Relaxed surfaces of MnCaSn (P4/nmm)

Miller indices refer to the conventional cell with roughly a = 4.5 Å, c = 7.5 Å. A slab's termination, or an adsorbate's site, needn't be the most stable one. Unless it was free, the lattice is the bulk crystal's, which may come from another functional.

A (001) slab (4 Ca, 4 Mn and 4 Sn atoms), relaxed in r2SCAN:
12
Lattice="4.5059 0 0 0 4.5059 0 0 0 27.3036" pbc="T T F"
Ca 1.126 1.126 7.623
Sn 3.379 3.379 8.247
Mn 3.379 1.126 9.951
Mn 1.126 3.379 9.95
Sn 1.126 1.126 11.624
Ca 3.379 3.379 12.362
Ca 1.126 1.126 14.942
Sn 3.379 3.379 15.679
Mn 3.379 1.126 17.353
Mn 1.126 3.379 17.353
Sn 1.126 1.126 19.056
Ca 3.379 3.379 19.68
